Relaxed structures: R-3m Ti8C5(01-12) on Pnma NiSi(111)

3 cells of Ti8C5(01-12) on 3 of NiSi(111), with [01-1-1] along [1-10]; the film is strained by +3.0% and −0.8% in the plane and −0.8% along its normal. The learned potential PET-MAD placed the film on the substrate, for up to three pairs of terminations. DFT then relaxed up to 6 Å on each side of the interface, with the rest of the substrate held and the rest of the film rigid, and the same atoms of each slab alone.

The interface (45 C, 60 Ni, 60 Si and 72 Ti atoms), relaxed in r2SCAN+rVV10:
237
Lattice="6.0976 0 0 0.6468 18.679 0 0 0 38.4" pbc="T T F"
Si 3.081 2.707 7.488
Si 1.264 8.934 7.488
Si 5.545 15.16 7.488
Si 0.781 0.235 7.668
Ni 4.714 1.145 7.68
Si 1.303 5.717 7.657
Si 5.062 6.461 7.668
Ni 2.897 7.371 7.68
Si 5.584 11.943 7.657
Si 3.245 12.688 7.668
Ni 1.08 13.597 7.68
Si 3.767 18.17 7.657
Ni 3.524 4.868 7.929
Ni 1.707 11.094 7.929
Ni 5.988 17.32 7.929
Si 5.37 3.432 8.059
Si 3.553 9.659 8.059
Si 1.736 15.885 8.059
Ni 1.428 3.71 8.796
Ni 5.708 9.936 8.796
Ni 3.891 16.163 8.796
Ni 2.388 1.226 9.116
Ni 0.571 7.452 9.116
Ni 4.851 13.678 9.116
Si 4.646 1.576 9.86
Si 2.829 7.802 9.86
Si 1.012 14.028 9.86
Ni 0.241 0.023 10.028
Ni 4.521 6.249 10.028
Ni 2.704 12.476 10.028
Si 3.125 4.47 10.175
Si 0.68 5.456 10.211
Si 1.308 10.696 10.175
Si 4.961 11.682 10.211
Si 5.589 16.923 10.175
Si 3.144 17.908 10.211
Ni 5.377 3.718 10.427
Ni 3.56 9.944 10.427
Ni 1.743 16.171 10.427
Si 0.983 2.192 10.573
Si 5.264 8.418 10.573
Si 3.447 14.644 10.573
Ni 3.217 2.489 11.346
Ni 1.4 8.715 11.346
Ni 5.681 14.942 11.346
Ni 4.185 0.007 11.581
Ni 2.368 6.234 11.581
Ni 0.551 12.46 11.581
Si 0.335 0.31 12.308
Si 4.616 6.536 12.308
Si 2.799 12.763 12.308
Ni 0.227 5.009 12.519
Ni 4.508 11.235 12.519
Ni 2.691 17.462 12.519
Si 4.916 3.246 12.662
Si 2.475 4.249 12.722
Si 3.099 9.472 12.662
Si 0.658 10.475 12.722
Si 1.282 15.698 12.662
Si 4.939 16.702 12.722
Ni 1.067 2.486 12.865
Ni 5.347 8.712 12.865
Ni 3.53 14.939 12.865
Si 2.776 0.959 13.076
Si 0.959 7.185 13.076
Si 5.239 13.411 13.076
Ni 5.02 1.244 13.766
Ni 3.204 7.501 13.812
Ni 1.411 13.757 13.841
Ni 2.372 11.23 14.045
Ni 6.664 17.448 14.049
Ni 4.162 5.008 14.061
Si 0.416 5.263 14.749
Si 4.588 11.515 14.808
Ni 6.326 10.006 14.928
Si 2.78 17.724 14.873
Si 4.304 2.978 15.115
Si 4.913 8.271 15.143
Ni 4.544 16.262 15.051
Si 0.614 1.994 15.21
Ni 2.071 3.757 15.166
Si 3.069 14.58 15.232
Ni 1.111 7.499 15.279
Si 2.482 9.285 15.33
Ni 5.305 13.741 15.313
Ni 2.861 1.221 15.387
Si 0.629 15.526 15.394
Si 0.918 12.195 15.489
Si 5.281 18.424 15.518
Si 2.799 5.973 15.677
Ni 5.105 6.257 16.159
Ni 3.171 12.513 16.235
Ni 0.783 0.037 16.363
Ni 5.954 3.785 16.512
Ni 4.222 9.987 16.627
Ni 2.283 16.269 16.798
Si 0.467 10.353 17.144
Ni 3.822 2.688 17.294
Si 4.618 16.658 17.393
Si 0.624 7.232 17.473
Si 1.902 4.064 17.598
Si 4.131 7.845 17.594
Si 4.788 13.48 17.589
Ni 4.652 0.271 17.657
Si 2.414 0.919 17.736
Si 4.235 4.854 17.687
Ni 1.031 12.455 17.698
Si 2.256 14.192 17.651
Ni 2.124 8.896 17.758
Ni 2.585 6.267 18.163
Si 5.863 2.263 18.305
Si 2.909 11.18 18.267
Ni 6.241 15.15 18.256
Si 0.832 17.541 18.312
Ni 6.239 5.318 18.465
Ni 5.133 11.463 18.5
Ni 5.777 8.898 18.577
Ni 3.217 17.679 18.843
Ni 3.658 15.152 18.915
Ni 2.527 2.558 19.29
Ti 1.25 10.278 20.08
Ti 4.287 0.905 20.183
C 5.751 2.483 20.204
Ti 4.425 7.165 20.25
C 5.991 11.79 20.241
C 6.482 17.974 20.227
Ti 1.111 0.846 20.3
Ti 1.151 4.032 20.324
Ti 4.341 4.08 20.272
C 5.851 5.633 20.308
Ti 1.217 7.179 20.294
Ti 1.52 13.297 20.257
Ti 4.732 13.418 20.276
C 6.305 14.896 20.259
Ti 1.757 16.294 20.28
Ti 4.986 16.552 20.326
C 5.908 8.72 20.408
Ti 4.409 10.229 20.428
C 4.189 0.912 22.323
Ti 5.675 2.393 22.299
Ti 6.033 11.836 22.343
Ti 6.302 18.097 22.346
C 1.138 0.914 22.357
Ti 2.722 2.436 22.369
C 4.274 4.043 22.354
Ti 2.842 5.667 22.448
Ti 5.798 5.651 22.354
C 1.296 7.154 22.39
C 4.34 7.155 22.397
Ti 5.852 8.629 22.406
C 1.56 13.341 22.359
C 4.622 13.367 22.398
Ti 6.156 14.832 22.354
Ti 3.197 14.886 22.423
C 4.776 16.48 22.376
Ti 3.348 18.103 22.408
Ti 2.884 8.675 22.462
C 4.475 10.264 22.457
Ti 3.074 11.881 22.466
Ti 4.078 0.904 24.454
Ti 1.214 0.958 24.5
C 2.679 2.479 24.499
Ti 4.151 4.001 24.505
Ti 1.28 4.055 24.545
C 2.768 5.59 24.517
Ti 4.257 7.125 24.503
Ti 1.39 7.181 24.532
C 2.867 8.712 24.535
Ti 4.358 10.234 24.544
C 2.992 11.829 24.532
Ti 4.505 13.35 24.501
Ti 1.631 13.422 24.518
C 3.122 14.938 24.517
Ti 1.737 16.521 24.538
Ti 4.607 16.462 24.518
C 3.231 18.05 24.506
Ti 1.482 10.304 24.57
Ti 2.626 2.534 26.609
C 1.179 4.047 26.648
Ti 2.694 5.529 26.603
Ti 2.841 8.761 26.609
C 1.394 10.274 26.648
Ti 2.91 11.755 26.603
Ti 3.057 14.987 26.609
C 1.61 16.5 26.648
Ti 3.126 17.981 26.603
C 1.082 0.935 26.66
Ti 5.76 2.56 26.693
C 4.229 4.047 26.655
Ti 5.83 5.568 26.684
C 1.298 7.161 26.66
Ti 5.975 8.787 26.693
C 4.445 10.273 26.655
Ti 6.045 11.794 26.684
C 1.513 13.388 26.66
Ti 6.191 15.013 26.693
C 4.661 16.5 26.655
Ti 6.261 18.021 26.684
Ti 0.979 0.914 28.764
Ti 4.183 0.966 28.768
C 5.681 2.497 28.781
Ti 1.073 4.032 28.754
Ti 4.29 4.083 28.771
C 5.789 5.614 28.779
Ti 1.195 7.141 28.764
Ti 4.398 7.192 28.768
C 5.896 8.723 28.781
Ti 1.289 10.258 28.754
Ti 4.505 10.309 28.771
C 6.004 11.84 28.779
Ti 1.411 13.367 28.764
Ti 4.614 13.418 28.768
C 6.112 14.949 28.781
Ti 1.504 16.484 28.754
Ti 4.721 16.536 28.771
C 6.22 18.066 28.779
Ti 5.596 2.419 30.828
Ti 2.667 2.454 30.817
Ti 2.819 5.71 30.826
Ti 5.745 5.674 30.829
Ti 5.811 8.646 30.828
Ti 2.882 8.68 30.817
Ti 3.035 11.936 30.826
Ti 5.96 11.9 30.829
Ti 3.098 14.906 30.817
Ti 6.027 14.872 30.828
Ti 6.176 18.127 30.829
Ti 3.25 18.163 30.826
C 4.09 0.953 30.916
C 4.305 7.179 30.916
C 4.521 13.405 30.916
C 1.077 0.945 30.974
C 4.177 4.063 30.975
C 1.293 7.172 30.974
C 4.392 10.289 30.975
C 1.508 13.398 30.974
C 4.608 16.515 30.975

The strained slab of R-3m Ti8C5(01-12) alone (45 C and 72 Ti atoms), relaxed in r2SCAN+rVV10:
117
Lattice="6.0976 0 0 0.6468 18.679 0 0 0 24" pbc="T T F"
C 5.796 2.478 6.605
C 5.91 5.561 6.614
C 6.012 8.704 6.605
C 6.125 11.787 6.614
C 6.227 14.931 6.605
C 6.341 18.014 6.614
Ti 1.061 0.874 6.787
Ti 4.336 0.94 6.751
Ti 1.124 3.979 6.754
Ti 4.422 4.058 6.794
Ti 1.277 7.101 6.787
Ti 4.551 7.166 6.751
Ti 1.34 10.206 6.754
Ti 4.637 10.284 6.794
Ti 1.493 13.327 6.787
Ti 4.767 13.393 6.751
Ti 1.555 16.432 6.754
Ti 4.853 16.511 6.794
C 1.144 0.918 8.805
C 4.202 0.916 8.821
Ti 2.762 2.429 8.835
Ti 5.718 2.404 8.804
C 4.319 4.03 8.808
Ti 5.868 5.626 8.805
Ti 2.913 5.666 8.836
C 1.359 7.144 8.805
C 4.418 7.143 8.821
Ti 5.934 8.63 8.804
Ti 2.978 8.655 8.835
C 4.535 10.257 8.808
Ti 3.129 11.893 8.836
Ti 6.083 11.853 8.805
C 1.575 13.371 8.805
C 4.633 13.369 8.821
Ti 3.193 14.882 8.835
Ti 6.149 14.856 8.804
C 4.75 16.483 8.808
Ti 3.344 18.119 8.836
Ti 6.299 18.079 8.805
Ti 4.098 0.893 10.906
Ti 1.234 0.957 10.939
C 2.706 2.482 10.942
Ti 4.185 4.008 10.937
C 2.814 5.596 10.938
Ti 4.314 7.119 10.906
Ti 1.449 7.184 10.939
C 2.921 8.708 10.942
Ti 4.401 10.234 10.937
C 3.03 11.823 10.938
Ti 4.529 13.345 10.906
Ti 1.665 13.41 10.939
C 3.137 14.935 10.942
Ti 4.616 16.46 10.937
C 3.245 18.049 10.938
Ti 1.315 4.069 10.971
Ti 1.531 10.295 10.971
Ti 1.746 16.522 10.971
Ti 2.659 2.534 13.031
Ti 2.728 5.529 13.025
Ti 2.875 8.761 13.031
Ti 2.943 11.755 13.025
Ti 3.09 14.987 13.031
Ti 3.159 17.981 13.025
C 1.115 0.935 13.081
Ti 5.793 2.56 13.115
C 1.212 4.047 13.07
C 4.263 4.047 13.077
Ti 5.863 5.568 13.105
C 1.331 7.161 13.081
Ti 6.008 8.787 13.115
C 1.428 10.274 13.07
C 4.478 10.273 13.077
Ti 6.079 11.794 13.105
C 1.546 13.388 13.081
Ti 6.224 15.013 13.115
C 1.643 16.5 13.07
C 4.694 16.5 13.077
Ti 6.294 18.021 13.105
Ti 1.012 0.914 15.185
Ti 4.216 0.966 15.19
C 5.714 2.497 15.203
Ti 1.106 4.032 15.176
Ti 4.323 4.083 15.192
C 5.822 5.614 15.2
Ti 1.228 7.141 15.185
Ti 4.432 7.192 15.19
C 5.93 8.723 15.203
Ti 1.322 10.258 15.176
Ti 4.538 10.309 15.192
C 6.038 11.84 15.2
Ti 1.444 13.367 15.185
Ti 4.647 13.418 15.19
C 6.145 14.949 15.203
Ti 1.538 16.484 15.176
Ti 4.754 16.536 15.192
C 6.253 18.066 15.2
Ti 5.629 2.419 17.25
Ti 2.7 2.454 17.238
Ti 2.852 5.71 17.247
Ti 5.845 8.646 17.25
Ti 2.915 8.68 17.238
Ti 3.068 11.936 17.247
Ti 3.131 14.906 17.238
Ti 6.06 14.872 17.25
Ti 3.283 18.163 17.247
C 4.123 0.953 17.338
Ti 5.778 5.674 17.25
C 4.339 7.179 17.338
Ti 5.993 11.9 17.25
C 4.554 13.405 17.338
Ti 6.209 18.127 17.25
C 1.11 0.945 17.395
C 4.21 4.063 17.396
C 1.326 7.172 17.395
C 4.426 10.289 17.396
C 1.542 13.398 17.395
C 4.641 16.515 17.396

The interface (45 C, 60 Ni, 60 Si and 72 Ti atoms), relaxed in r2SCAN+rVV10:
237
Lattice="6.0976 0 0 0.6468 18.679 0 0 0 38.4" pbc="T T F"
Ni 2.74 0.942 7.378
Ni 0.923 7.168 7.378
Ni 5.203 13.395 7.378
Si 4.907 1.406 7.668
Si 3.09 7.633 7.668
Si 1.273 13.859 7.668
Si 0.888 5.046 7.854
Si 5.169 11.272 7.854
Si 3.352 17.498 7.854
Si 3.219 4.424 7.997
Ni 4.796 6.068 7.987
Si 1.402 10.65 7.997
Ni 2.979 12.294 7.987
Si 5.683 16.877 7.997
Ni 1.162 18.521 7.987
Ni 5.401 3.553 8.249
Ni 3.584 9.779 8.249
Ni 1.767 16.006 8.249
Si 1.106 2.139 8.324
Si 5.387 8.365 8.324
Si 3.57 14.591 8.324
Ni 3.313 2.45 9.185
Ni 1.496 8.677 9.185
Ni 5.777 14.903 9.185
Ni 2.422 6.186 9.395
Ni 0.605 12.412 9.395
Ni 4.886 18.639 9.395
Si 0.356 0.308 10.146
Si 4.637 6.534 10.146
Si 2.82 12.761 10.146
Ni 0.259 5 10.293
Ni 4.54 11.226 10.293
Ni 2.723 17.453 10.293
Si 4.959 3.247 10.504
Si 2.502 4.207 10.508
Si 3.142 9.473 10.504
Si 0.685 10.433 10.508
Si 1.325 15.7 10.504
Si 4.966 16.66 10.508
Ni 1.093 2.459 10.677
Ni 5.373 8.685 10.677
Ni 3.556 14.911 10.677
Si 2.802 0.918 10.866
Si 0.985 7.145 10.866
Si 5.266 13.371 10.866
Ni 5.034 1.245 11.62
Ni 3.217 7.471 11.62
Ni 1.4 13.697 11.62
Ni 4.192 4.991 11.883
Ni 2.376 11.217 11.883
Ni 6.656 17.443 11.883
Si 0.335 5.287 12.591
Si 4.616 11.514 12.591
Si 2.799 17.74 12.591
Ni 2.044 3.76 12.802
Ni 6.324 9.986 12.802
Ni 4.508 16.212 12.802
Si 0.635 1.997 12.945
Si 4.916 8.223 12.945
Si 3.099 14.449 12.945
Si 4.292 3 13.005
Si 2.475 9.226 13.005
Si 0.658 15.453 13.005
Ni 2.884 1.237 13.148
Ni 1.067 7.463 13.148
Ni 5.347 13.69 13.148
Si 2.776 5.936 13.359
Si 0.959 12.162 13.359
Si 5.239 18.388 13.359
Ni 0.732 0.003 14.059
Ni 5.028 6.252 14.063
Ni 3.237 12.505 14.12
Ni 6.001 3.744 14.328
Ni 4.202 9.98 14.297
Ni 2.391 16.197 14.321
Si 2.124 4.073 15.127
Si 6.436 10.285 15.058
Ni 2.047 8.735 15.205
Si 4.535 16.49 15.228
Ni 3.794 2.501 15.269
Ni 6.327 14.984 15.26
Si 0.639 6.988 15.445
Si 2.379 0.747 15.508
Si 6.041 1.724 15.466
Si 4.302 8.007 15.529
Si 4.867 13.317 15.543
Ni 2.893 6.245 15.635
Ni 1.053 12.517 15.575
Si 2.753 10.925 15.727
Si 2.471 14.269 15.653
Si 0.941 17.139 15.708
Ni 5.275 18.664 15.746
Si 4.594 4.717 15.775
Ni 5.014 11.271 16.468
Ni 0.73 5.03 16.617
Ni 1.531 2.513 16.846
Ni 6.01 8.804 16.817
Ni 3.212 17.537 16.832
Ni 4.12 14.937 17.108
Si 2.246 9.016 17.407
Si 3.687 2.973 17.505
Si 6.39 15.311 17.56
Ni 5.5 1.523 17.784
Si 0.661 12.076 17.762
Ni 0.813 17.619 17.81
Ni 4.311 5.238 17.934
Si 5.979 6.769 17.899
Ni 3.95 7.713 17.91
Ni 2.97 11.21 17.885
Si 5.922 3.692 18.244
Ni 2.077 13.793 18.161
Si 4.809 18.532 18.238
Si 1.56 0.652 18.325
Si 4.466 12.876 18.263
Si 2.199 6.411 18.436
Si 4.766 9.914 18.548
Si 2.498 16.124 18.484
Ni 2.061 4.104 18.622
Ni 0.93 10.116 18.7
Ni 5 16.349 19.007
Ti 3.253 2.098 20.024
Ti 3.07 8.598 20.174
C 1.601 0.764 20.262
Ti 0.373 5.383 20.331
C 1.855 6.957 20.344
C 1.88 13.253 20.289
Ti 3.504 14.609 20.283
Ti 0.573 14.846 20.33
Ti 0.69 17.947 20.307
Ti 0.341 2.404 20.419
Ti 6.325 8.418 20.38
C 1.646 10.089 20.423
Ti 3.175 11.619 20.382
Ti 6.373 11.81 20.388
C 2.123 16.289 20.357
Ti 3.586 17.824 20.448
C 1.949 3.77 20.477
Ti 3.321 5.397 20.501
Ti 1.489 0.685 22.423
Ti 1.694 6.909 22.444
Ti 1.703 10.139 22.432
Ti 1.817 13.155 22.442
C 6.56 14.788 22.44
Ti 2.025 16.365 22.435
C 6.698 17.9 22.443
Ti 4.615 0.758 22.516
C 0.138 2.325 22.477
Ti 1.692 3.917 22.491
C 0.22 5.412 22.491
C 3.256 5.442 22.529
Ti 4.84 6.938 22.549
C 6.329 8.525 22.472
Ti 4.871 10.161 22.541
C 3.331 11.649 22.466
C 6.383 11.676 22.497
Ti 4.952 13.205 22.543
Ti 5.18 16.415 22.505
C 3.646 17.883 22.482
Ti 4.81 3.927 22.555
C 4.57 0.769 24.616
Ti 6.066 2.282 24.622
C 4.698 3.882 24.629
Ti 6.195 5.416 24.594
Ti 3.318 5.467 24.637
C 4.78 6.995 24.629
Ti 6.242 8.529 24.615
C 4.838 10.113 24.615
Ti 6.324 11.645 24.586
Ti 3.457 11.706 24.622
C 4.95 13.235 24.622
Ti 6.456 14.753 24.603
C 5.09 16.344 24.61
Ti 3.729 17.935 24.613
Ti 6.599 17.863 24.564
Ti 3.186 2.355 24.66
Ti 3.364 8.577 24.662
Ti 3.579 14.827 24.653
Ti 4.505 0.825 26.712
Ti 4.574 3.819 26.706
Ti 4.721 7.051 26.712
Ti 4.789 10.046 26.706
Ti 4.936 13.278 26.712
Ti 5.005 16.272 26.706
Ti 1.541 0.851 26.796
C 3.058 2.338 26.751
C 6.109 2.338 26.758
Ti 1.611 3.858 26.786
C 3.177 5.452 26.762
Ti 1.757 7.077 26.796
C 3.273 8.564 26.751
C 6.324 8.564 26.758
Ti 1.827 10.085 26.786
C 3.392 11.678 26.762
Ti 1.972 13.304 26.796
C 3.489 14.791 26.751
C 6.54 14.79 26.758
Ti 2.042 16.311 26.786
C 3.608 17.905 26.762
C 1.462 0.787 28.884
Ti 2.952 2.322 28.857
Ti 6.169 2.373 28.873
C 1.57 3.904 28.881
Ti 3.074 5.431 28.866
Ti 6.277 5.483 28.871
C 1.678 7.013 28.884
Ti 3.168 8.548 28.857
Ti 6.384 8.6 28.873
C 1.786 10.131 28.881
Ti 3.29 11.658 28.866
Ti 6.493 11.709 28.871
C 1.893 13.24 28.884
Ti 3.383 14.775 28.857
Ti 6.6 14.826 28.873
C 2.001 16.357 28.881
Ti 3.505 17.884 28.866
Ti 6.709 17.935 28.871
Ti 1.377 0.71 30.931
Ti 4.546 0.744 30.919
Ti 1.526 3.965 30.931
Ti 4.698 4 30.928
Ti 1.593 6.936 30.931
Ti 4.761 6.97 30.919
Ti 1.742 10.191 30.931
Ti 4.914 10.227 30.928
Ti 1.808 13.162 30.931
Ti 4.977 13.197 30.919
Ti 1.957 16.417 30.931
Ti 5.129 16.453 30.928
C 6.184 5.47 31.019
C 6.4 11.696 31.019
C 6.616 17.922 31.019
C 6.056 2.353 31.077
C 3.172 5.462 31.077
C 6.271 8.579 31.077
C 3.388 11.689 31.077
C 6.487 14.806 31.077
C 3.603 17.915 31.077

The interface (45 C, 60 Ni, 60 Si and 72 Ti atoms), relaxed in r2SCAN+rVV10:
237
Lattice="6.0976 0 0 0.6468 18.679 0 0 0 38.4" pbc="T T F"
Ni 1.601 3.507 7.293
Ni 5.882 9.733 7.293
Ni 4.065 15.959 7.293
Ni 2.669 1.095 7.689
Ni 0.852 7.321 7.689
Ni 5.133 13.548 7.689
Si 4.823 1.474 8.052
Si 3.006 7.7 8.052
Si 1.189 13.927 8.052
Si 3.239 4.412 8.407
Si 0.762 5.252 8.352
Ni 4.702 6.112 8.42
Si 1.422 10.638 8.407
Si 5.043 11.479 8.352
Ni 2.885 12.338 8.42
Si 5.703 16.864 8.407
Si 3.226 17.705 8.352
Ni 1.069 18.565 8.42
Ni 5.396 3.598 8.708
Ni 3.579 9.825 8.708
Ni 1.762 16.051 8.708
Si 1.026 2.068 8.844
Si 5.306 8.295 8.844
Si 3.49 14.521 8.844
Ni 3.312 2.448 9.645
Ni 1.495 8.675 9.645
Ni 5.776 14.901 9.645
Ni 2.393 6.184 9.773
Ni 0.576 12.41 9.773
Ni 4.857 18.637 9.773
Si 0.337 0.284 10.61
Si 4.617 6.51 10.61
Si 2.801 12.736 10.61
Ni 0.26 5.004 10.749
Ni 4.541 11.231 10.749
Ni 2.724 17.457 10.749
Si 4.96 3.248 10.945
Si 2.504 4.221 10.938
Si 3.143 9.474 10.945
Si 0.687 10.447 10.938
Si 1.326 15.7 10.945
Si 4.968 16.673 10.938
Ni 1.095 2.46 11.118
Ni 5.375 8.686 11.118
Ni 3.558 14.913 11.118
Si 2.808 0.916 11.308
Si 0.991 7.143 11.308
Si 5.272 13.369 11.308
Ni 5.029 1.246 12.064
Ni 3.212 7.473 12.064
Ni 1.395 13.699 12.064
Ni 4.19 4.987 12.332
Ni 2.373 11.213 12.332
Ni 6.654 17.44 12.332
Si 0.335 5.287 13.038
Si 4.616 11.514 13.038
Si 2.799 17.74 13.038
Ni 2.044 3.76 13.249
Ni 6.324 9.986 13.249
Ni 4.508 16.212 13.249
Si 0.635 1.997 13.392
Si 4.916 8.223 13.392
Si 3.099 14.449 13.392
Si 4.292 3 13.452
Si 2.475 9.226 13.452
Si 0.658 15.453 13.452
Ni 2.884 1.237 13.595
Ni 1.067 7.463 13.595
Ni 5.347 13.69 13.595
Si 2.762 5.923 13.848
Si 0.957 12.151 13.813
Si 5.213 18.368 13.846
Ni 0.729 0.012 14.462
Ni 5.035 6.235 14.5
Ni 3.213 12.492 14.541
Ni 2.392 16.212 14.734
Ni 6.003 3.76 14.757
Ni 4.151 10.027 14.822
Si 0.383 10.332 15.529
Si 2.081 4.063 15.641
Ni 6.289 14.988 15.611
Si 4.544 16.472 15.635
Ni 3.79 2.507 15.757
Si 4.343 7.996 15.806
Si 2.39 0.716 15.908
Si 6.052 1.736 15.867
Si 0.697 7.02 15.91
Ni 2.15 8.837 15.914
Ni 1.032 12.49 16.029
Si 4.916 13.248 15.953
Si 2.377 14.251 16.008
Si 0.878 17.105 16.038
Ni 2.885 6.222 16.125
Ni 5.271 18.652 16.144
Si 4.603 4.681 16.194
Si 2.773 11.048 16.486
Ni 5.055 11.248 17.117
Ni 3.072 17.426 17.148
Ni 0.755 5.112 17.233
Ni 6.053 8.797 17.154
Ni 1.593 2.452 17.294
Ni 3.994 14.993 17.411
Ni 3.707 7.882 17.92
Ni 6.426 14.089 17.892
Ni 5.526 1.425 18.099
Si 3.659 3.012 18.09
Si 3.663 12.856 18.069
Ni 0.716 17.633 18.115
Ni 4.438 5.28 18.29
Si 5.823 6.949 18.492
Si 2.015 9.458 18.501
Ni 1.739 11.889 18.478
Si 2.021 15.674 18.524
Si 4.794 18.444 18.484
Si 1.655 0.449 18.575
Si 5.93 3.523 18.585
Si 2.354 6.183 18.595
Si 5.523 15.817 18.981
Si 5.289 9.534 19.068
Si 5.636 12.33 19.213
Ti 3.835 14.124 20.339
Ti 3.346 1.674 20.383
Ti 0.657 4.955 20.37
Ti 3.724 7.814 20.42
C 2.33 12.522 20.386
C 2.347 15.732 20.408
C 1.797 0.197 20.482
Ti 3.532 4.617 20.538
C 2.252 6.304 20.499
C 2.326 9.398 20.46
Ti 3.73 11 20.456
Ti 0.991 14.1 20.482
Ti 3.811 17.235 20.511
Ti 0.975 17.405 20.455
Ti 0.485 1.878 20.551
C 1.955 3.317 20.562
Ti 0.877 7.913 20.55
Ti 0.939 10.906 20.659
C 3.885 10.995 22.531
Ti 2.472 12.638 22.52
C 3.958 14.13 22.51
Ti 2.486 15.623 22.518
Ti 1.989 0.234 22.56
Ti 4.936 0.16 22.644
C 0.457 1.699 22.615
C 3.507 1.68 22.578
Ti 2.073 3.198 22.618
C 3.635 4.765 22.62
Ti 2.29 6.391 22.579
C 0.745 7.87 22.603
C 3.809 7.861 22.566
Ti 5.295 9.349 22.641
Ti 2.371 9.375 22.578
Ti 5.406 12.61 22.586
C 0.908 14.12 22.555
Ti 5.45 15.621 22.602
C 4.011 17.246 22.56
Ti 5.025 3.16 22.675
Ti 5.242 6.333 22.67
Ti 4.052 14.142 24.636
C 5 0.1 24.721
Ti 0.384 1.621 24.733
Ti 3.605 1.686 24.698
C 5.116 3.21 24.74
Ti 3.753 4.806 24.739
C 5.249 6.327 24.736
Ti 0.642 7.847 24.73
Ti 3.866 7.915 24.686
C 5.363 9.44 24.716
Ti 0.754 10.974 24.73
Ti 3.982 11.032 24.697
C 5.453 12.559 24.698
Ti 0.824 14.085 24.698
C 5.544 15.666 24.699
Ti 0.944 17.192 24.737
Ti 4.166 17.249 24.709
Ti 0.531 4.74 24.765
Ti 5.067 0.05 26.807
Ti 5.214 3.282 26.801
C 0.632 4.763 26.846
Ti 5.283 6.276 26.807
Ti 5.43 9.508 26.801
C 0.848 10.989 26.846
Ti 5.498 12.502 26.807
Ti 5.645 15.734 26.801
C 1.063 17.216 26.846
Ti 1.933 0.024 26.891
C 0.513 1.649 26.857
Ti 2.079 3.243 26.881
C 3.679 4.763 26.853
Ti 2.149 6.25 26.891
C 0.729 7.875 26.857
Ti 2.294 9.469 26.881
C 3.895 10.99 26.853
Ti 2.365 12.476 26.891
C 0.944 14.102 26.857
Ti 2.51 15.695 26.881
C 4.11 17.216 26.853
C 2.012 0.088 28.979
Ti 3.51 1.618 28.966
Ti 0.616 1.67 28.961
C 2.12 3.197 28.976
Ti 3.619 4.728 28.968
Ti 0.738 4.779 28.952
C 2.228 6.314 28.979
Ti 3.726 7.845 28.966
Ti 0.832 7.896 28.961
C 2.335 9.423 28.976
Ti 0.953 11.005 28.952
Ti 3.835 10.954 28.968
C 2.443 12.54 28.979
Ti 1.047 14.122 28.961
Ti 3.941 14.071 28.966
C 2.551 15.649 28.976
Ti 1.169 17.232 28.952
Ti 4.05 17.18 28.968
Ti 5.026 0.131 31.014
Ti 2.097 0.165 31.026
Ti 2.164 3.137 31.026
Ti 5.089 3.101 31.023
Ti 2.313 6.391 31.026
Ti 5.242 6.357 31.014
Ti 5.305 9.327 31.023
Ti 2.379 9.363 31.026
Ti 2.528 12.618 31.026
Ti 5.457 12.583 31.014
Ti 2.595 15.589 31.026
Ti 5.52 15.553 31.023
C 3.603 1.631 31.114
C 3.819 7.858 31.114
C 4.034 14.084 31.114
C 0.518 1.639 31.172
C 3.732 4.748 31.173
C 0.734 7.865 31.172
C 3.947 10.974 31.173
C 0.949 14.091 31.172
C 4.163 17.201 31.173
